Relaxed crystal structures

MgHg4Se5 (I-4m2), relaxed in r2SCAN+rVV10:
{"group": "I-4m2", "cell": {"a": 4.322, "c": 30.379}, "sites": [["Mg", "2a", 0, 0, 0], ["Hg", "4e", 0, 0, 0.199], ["Hg", "4e", 0, 0, 0.403], ["Se", "2c", 0, 0.5, 0.25], ["Se", "4f", 0, 0.5, 0.0457], ["Se", "4f", 0, 0.5, 0.6481]]}

Hg5Se (C2/m), relaxed in r2SCAN+rVV10:
{"group": "C2/m", "cell": {"a": 12.483, "b": 4.022, "c": 7.083, "beta": 122.22}, "sites": [["Hg", "2a", 0, 0, 0], ["Hg", "4i", 0.1683, 0, 0.5116], ["Hg", "4i", 0.3367, 0, 0.0139], ["Se", "2d", 0, 0.5, 0.5]]}
